Relaxed structures from a DFT study of a vacancy of Al paired with O in place of N at the 180° domain wall on (10-10) in wurtzite AlN

They can include metastable forms and reference structures, such as a clean host or a free molecule. Learned potentials proposed many of the starting structures, and made any amorphous part.

The defect with the wall at one place (Al107N107O, charge -2), relaxed in r2SCAN+rVV10:
215
Lattice="9.9454 0 0 0 9.3111 0 -0.0006 1.5534 24.2525" pbc="T T T"
N 2.722 2.241 0.941
N 7.693 2.241 0.94
N 2.722 5.346 0.94
N 7.693 5.346 0.939
N 2.722 8.449 0.94
N 7.694 8.449 0.94
Al 4.642 2.241 0.952
Al 9.614 2.24 0.951
Al 4.641 5.346 0.952
Al 9.614 5.347 0.951
Al 4.642 8.449 0.952
Al 9.614 8.449 0.953
N 0.251 0.689 1.813
Al 2.139 0.689 1.812
N 5.224 0.69 1.816
Al 7.112 0.689 1.811
N 0.252 3.794 1.806
Al 2.14 3.794 1.81
N 5.223 3.794 1.814
Al 7.111 3.794 1.808
N 0.251 6.898 1.813
Al 2.139 6.898 1.812
N 5.224 6.898 1.816
Al 7.112 6.898 1.811
N 2.728 0.689 3.601
Al 4.623 0.689 3.62
N 7.701 0.689 3.601
Al 9.598 0.689 3.619
N 2.729 3.794 3.599
Al 4.622 3.794 3.618
N 7.699 3.794 3.596
Al 9.595 3.794 3.606
N 2.729 6.899 3.601
Al 4.623 6.898 3.62
N 7.701 6.898 3.6
Al 9.598 6.898 3.619
N 0.242 2.248 4.48
Al 2.14 2.242 4.509
N 5.214 2.242 4.495
Al 7.112 2.242 4.505
N 0.242 5.34 4.48
Al 2.14 5.346 4.509
N 5.214 5.345 4.495
Al 7.112 5.346 4.505
N 0.242 8.449 4.493
Al 2.139 8.449 4.514
N 5.216 8.449 4.499
Al 7.117 8.449 4.513
N 2.731 2.241 6.285
Al 4.625 2.239 6.307
N 7.698 2.245 6.282
Al 9.598 2.249 6.289
N 2.731 5.346 6.285
Al 4.625 5.348 6.307
N 7.698 5.343 6.282
Al 9.598 5.338 6.289
N 2.728 8.449 6.292
Al 4.625 8.449 6.31
N 7.707 8.449 6.29
Al 9.611 8.449 6.318
N 0.237 0.718 7.145
N 0.237 6.87 7.145
Al 2.127 0.689 7.212
N 5.225 0.69 7.181
Al 7.123 0.69 7.201
N 0.243 3.794 7.169
Al 2.14 3.794 7.197
N 5.215 3.794 7.183
Al 7.112 3.794 7.193
Al 2.127 6.899 7.212
N 5.225 6.897 7.181
Al 7.123 6.897 7.201
N 2.754 0.7 8.973
Al 4.633 0.686 8.995
N 7.702 0.695 8.983
Al 9.621 0.669 8.999
N 2.732 3.794 8.973
Al 4.623 3.794 8.994
N 7.704 3.794 8.965
Al 9.61 3.794 8.988
N 2.754 6.888 8.973
Al 4.633 6.902 8.995
N 7.702 6.893 8.983
Al 9.621 6.919 8.999
N 0.294 8.45 9.662
N 0.248 2.249 9.855
Al 2.139 2.234 9.878
N 5.221 2.246 9.871
Al 7.112 2.245 9.87
N 0.248 5.339 9.855
N 5.221 5.342 9.871
Al 7.112 5.343 9.87
Al 2.139 5.354 9.878
Al 2.081 8.45 9.881
N 5.24 8.45 9.869
Al 7.144 8.45 9.87
N 7.704 2.244 11.643
N 7.704 5.344 11.643
O 7.503 8.45 11.648
N 2.74 2.232 11.664
Al 4.622 2.228 11.684
Al 9.608 2.212 11.679
N 2.74 5.356 11.664
Al 4.622 5.36 11.684
Al 9.608 5.376 11.679
N 2.741 8.45 11.662
Al 4.625 8.45 11.683
N 0.212 3.794 12.516
Al 2.124 3.794 12.51
N 5.213 3.794 12.535
Al 7.136 3.794 12.516
Al 2.023 6.923 12.506
N 5.261 6.898 12.53
Al 7.22 6.902 12.533
Al 2.023 9.976 12.506
N 5.26 10.002 12.53
Al 7.22 9.997 12.533
N 0.192 6.785 12.628
N 0.192 10.115 12.629
Al 0.323 3.795 14.387
N 2.251 3.795 14.406
Al 5.31 3.795 14.402
N 7.231 3.795 14.41
Al 0.322 6.893 14.407
N 2.267 6.909 14.425
Al 5.317 6.901 14.391
N 7.243 6.906 14.419
Al 0.322 10.007 14.407
N 2.267 9.991 14.425
Al 5.317 9.999 14.391
N 7.243 9.995 14.419
Al 2.831 2.234 15.247
Al 2.831 5.355 15.247
N 4.732 2.242 15.284
Al 7.826 2.244 15.267
N 9.699 2.259 15.327
N 4.732 5.347 15.284
Al 7.827 5.346 15.267
N 9.699 5.33 15.327
Al 2.843 8.45 15.257
N 4.743 8.45 15.288
Al 7.836 8.45 15.277
N 9.705 8.45 15.329
Al 0.361 2.248 17.081
N 2.258 2.245 17.083
Al 5.326 2.242 17.064
N 7.221 2.243 17.082
Al 0.361 5.341 17.081
N 2.258 5.345 17.083
Al 5.326 5.347 17.064
N 7.221 5.347 17.082
Al 0.366 8.45 17.081
N 2.261 8.45 17.092
Al 5.33 8.45 17.066
N 7.224 8.45 17.089
Al 2.842 3.795 17.957
N 4.741 3.795 17.975
Al 7.815 3.795 17.96
N 9.712 3.795 17.998
Al 2.842 6.897 17.958
N 4.741 6.898 17.976
Al 7.817 6.898 17.961
N 9.715 6.896 17.99
Al 2.842 10.004 17.958
N 4.741 10.003 17.976
Al 7.817 10.003 17.961
N 9.715 10.005 17.99
Al 0.356 3.795 19.769
N 2.256 3.795 19.771
Al 5.327 3.795 19.757
N 7.225 3.795 19.769
Al 0.356 6.898 19.765
N 2.256 6.897 19.771
Al 5.328 6.898 19.757
N 7.226 6.898 19.77
Al 0.356 10.003 19.765
N 2.256 10.004 19.771
Al 5.328 10.003 19.757
N 7.226 10.003 19.77
Al 2.845 2.243 20.65
Al 7.817 2.243 20.649
Al 2.845 5.346 20.65
Al 7.817 5.346 20.65
Al 2.845 8.45 20.648
Al 7.818 8.451 20.649
N 4.741 2.243 20.664
N 9.713 2.243 20.672
N 4.741 5.347 20.664
N 9.713 5.347 20.672
N 4.741 8.45 20.663
N 9.713 8.451 20.669
N 7.216 2.243 22.45
N 2.244 8.451 22.45
N 7.216 8.451 22.449
Al 0.356 2.243 22.461
N 2.244 2.243 22.451
Al 5.328 2.243 22.457
Al 0.356 5.347 22.462
N 2.244 5.347 22.451
Al 5.328 5.347 22.457
N 7.216 5.347 22.45
Al 0.356 8.451 22.459
Al 5.328 8.451 22.456
Al 2.826 3.795 23.317
N 4.746 3.795 23.325
Al 7.798 3.795 23.316
N 9.718 3.794 23.326
Al 2.826 6.899 23.316
N 4.746 6.899 23.324
Al 7.798 6.899 23.315
N 9.718 6.9 23.325
Al 2.826 10.002 23.317
N 4.746 10.002 23.325
Al 7.798 10.002 23.316
N 9.718 10.002 23.326

The defect with the wall at one place (Al107N107O, charge -2), relaxed in r2SCAN+rVV10:
215
Lattice="9.9454 0 0 0 9.3111 0 -0.0006 1.5534 24.2525" pbc="T T T"
N 2.721 2.241 0.941
N 7.692 2.241 0.94
N 2.721 5.346 0.94
N 7.692 5.346 0.94
N 2.721 8.449 0.94
N 7.692 8.449 0.94
Al 4.64 2.241 0.952
Al 9.613 2.24 0.95
Al 4.64 5.346 0.952
Al 9.613 5.347 0.95
Al 4.64 8.449 0.952
Al 9.613 8.449 0.952
N 0.251 0.689 1.813
Al 2.139 0.689 1.812
N 5.223 0.69 1.816
Al 7.112 0.689 1.812
N 0.251 3.794 1.806
Al 2.139 3.794 1.81
N 5.223 3.794 1.814
Al 7.11 3.794 1.809
N 0.251 6.898 1.813
Al 2.139 6.898 1.812
N 5.223 6.898 1.816
Al 7.112 6.898 1.812
N 2.73 0.689 3.601
Al 4.625 0.689 3.62
N 7.702 0.689 3.601
Al 9.599 0.689 3.619
N 2.731 3.794 3.599
Al 4.624 3.794 3.618
N 7.701 3.794 3.597
Al 9.597 3.794 3.606
N 2.73 6.899 3.601
Al 4.625 6.899 3.62
N 7.702 6.898 3.601
Al 9.599 6.899 3.619
N 0.244 2.248 4.48
Al 2.143 2.242 4.51
N 5.217 2.242 4.495
Al 7.115 2.242 4.506
N 0.244 5.34 4.48
Al 2.143 5.346 4.51
N 5.217 5.345 4.495
Al 7.115 5.346 4.506
N 0.244 8.449 4.493
Al 2.141 8.449 4.515
N 5.219 8.449 4.499
Al 7.12 8.449 4.514
N 2.736 2.241 6.286
Al 4.63 2.24 6.307
N 7.703 2.245 6.283
Al 9.603 2.249 6.29
N 2.736 5.347 6.286
Al 4.63 5.348 6.307
N 7.703 5.343 6.283
Al 9.603 5.339 6.29
N 2.732 8.449 6.292
Al 4.629 8.449 6.31
N 7.711 8.449 6.291
Al 9.615 8.449 6.318
N 0.243 0.717 7.146
N 0.243 6.87 7.146
Al 2.134 0.689 7.215
N 5.23 0.691 7.181
Al 7.128 0.69 7.203
N 0.249 3.794 7.17
Al 2.146 3.794 7.197
N 5.222 3.794 7.182
Al 7.119 3.794 7.195
Al 2.134 6.899 7.215
N 5.23 6.897 7.181
Al 7.128 6.898 7.203
N 2.76 0.698 8.977
Al 4.638 0.686 8.994
N 7.71 0.694 8.983
Al 9.629 0.668 8.999
N 2.741 3.794 8.972
Al 4.632 3.794 8.992
N 7.714 3.794 8.968
Al 9.619 3.794 8.989
N 2.76 6.89 8.977
Al 4.638 6.902 8.994
N 7.71 6.894 8.983
Al 9.629 6.92 8.999
N 0.295 8.45 9.671
N 0.256 2.249 9.856
Al 2.15 2.235 9.884
N 5.234 2.245 9.87
Al 7.128 2.244 9.875
N 0.256 5.339 9.856
N 5.234 5.343 9.87
Al 7.128 5.344 9.875
Al 2.15 5.353 9.884
Al 2.084 8.45 9.896
N 5.251 8.45 9.866
Al 7.157 8.45 9.876
N 2.755 2.244 11.661
Al 4.636 2.238 11.673
N 7.706 2.232 11.653
Al 9.63 2.202 11.678
N 2.755 5.344 11.661
Al 4.636 5.35 11.673
N 7.706 5.356 11.653
Al 9.63 5.386 11.678
N 2.759 8.45 11.665
Al 4.64 8.45 11.67
O 7.462 8.45 11.665
N 0.23 3.794 12.539
Al 2.117 3.794 12.537
Al 7.132 3.794 12.542
Al 2.072 6.916 12.541
Al 2.072 9.983 12.541
N 5.233 3.794 12.565
N 5.244 6.893 12.568
Al 7.149 6.896 12.554
N 5.244 10.006 12.568
Al 7.149 10.003 12.554
N 0.281 0.827 12.651
N 0.282 6.761 12.651
N 7.715 3.794 14.346
Al 9.612 3.794 14.335
Al 9.618 6.903 14.322
Al 9.618 9.996 14.322
N 2.727 3.794 14.353
Al 4.619 3.794 14.351
N 2.753 6.902 14.366
Al 4.626 6.899 14.35
N 7.709 6.909 14.352
N 2.753 9.998 14.366
Al 4.626 10.001 14.35
N 7.709 9.991 14.352
Al 2.123 2.233 15.195
N 5.216 2.246 15.227
Al 7.141 2.24 15.203
N 5.216 5.343 15.227
Al 7.141 5.348 15.203
Al 2.122 5.356 15.195
Al 2.144 8.45 15.204
N 5.218 8.45 15.232
Al 7.135 8.45 15.215
N 0.207 2.253 15.27
N 0.207 5.336 15.27
N 0.227 8.45 15.255
Al 0.332 2.248 17.11
N 2.253 2.243 17.106
Al 5.308 2.243 17.089
N 7.227 2.242 17.104
Al 0.332 5.341 17.11
N 2.253 5.346 17.106
Al 5.308 5.346 17.089
N 7.227 5.347 17.104
Al 0.335 8.45 17.1
N 2.255 8.45 17.113
Al 5.306 8.45 17.093
N 7.226 8.45 17.111
Al 2.836 3.795 17.948
Al 2.836 6.897 17.95
Al 2.836 10.003 17.95
N 4.726 3.795 17.978
Al 7.811 3.795 17.954
N 9.695 3.795 18.005
N 4.726 6.897 17.979
Al 7.813 6.898 17.955
N 9.697 6.898 17.994
N 4.726 10.003 17.979
Al 7.813 10.003 17.955
N 9.697 10.002 17.994
Al 0.352 3.795 19.774
N 2.249 3.795 19.77
Al 5.322 3.795 19.761
N 7.218 3.795 19.769
Al 0.352 6.899 19.769
N 2.249 6.898 19.77
Al 5.323 6.898 19.761
N 7.219 6.898 19.769
Al 0.352 10.002 19.769
N 2.249 10.003 19.77
Al 5.323 10.003 19.761
N 7.219 10.003 19.769
Al 2.838 2.243 20.647
Al 7.81 2.243 20.648
Al 2.838 5.346 20.647
Al 7.81 5.346 20.648
Al 2.838 8.45 20.646
Al 7.81 8.45 20.647
N 4.734 2.243 20.663
N 9.707 2.242 20.671
N 4.734 5.346 20.664
N 9.707 5.348 20.671
N 4.735 8.45 20.663
N 9.707 8.45 20.669
N 7.212 8.451 22.45
Al 0.352 2.242 22.461
N 2.24 2.243 22.451
Al 5.324 2.243 22.457
N 7.212 2.243 22.45
Al 0.352 5.347 22.462
N 2.24 5.347 22.451
Al 5.324 5.347 22.457
N 7.212 5.347 22.451
Al 0.352 8.451 22.46
N 2.241 8.451 22.45
Al 5.324 8.451 22.456
Al 2.823 3.795 23.316
N 4.742 3.795 23.324
Al 7.795 3.795 23.316
N 9.714 3.794 23.325
Al 2.823 6.899 23.316
N 4.743 6.899 23.324
Al 7.795 6.899 23.315
N 9.714 6.9 23.325
Al 2.823 10.002 23.316
N 4.743 10.002 23.324
Al 7.795 10.002 23.316
N 9.715 10.002 23.326
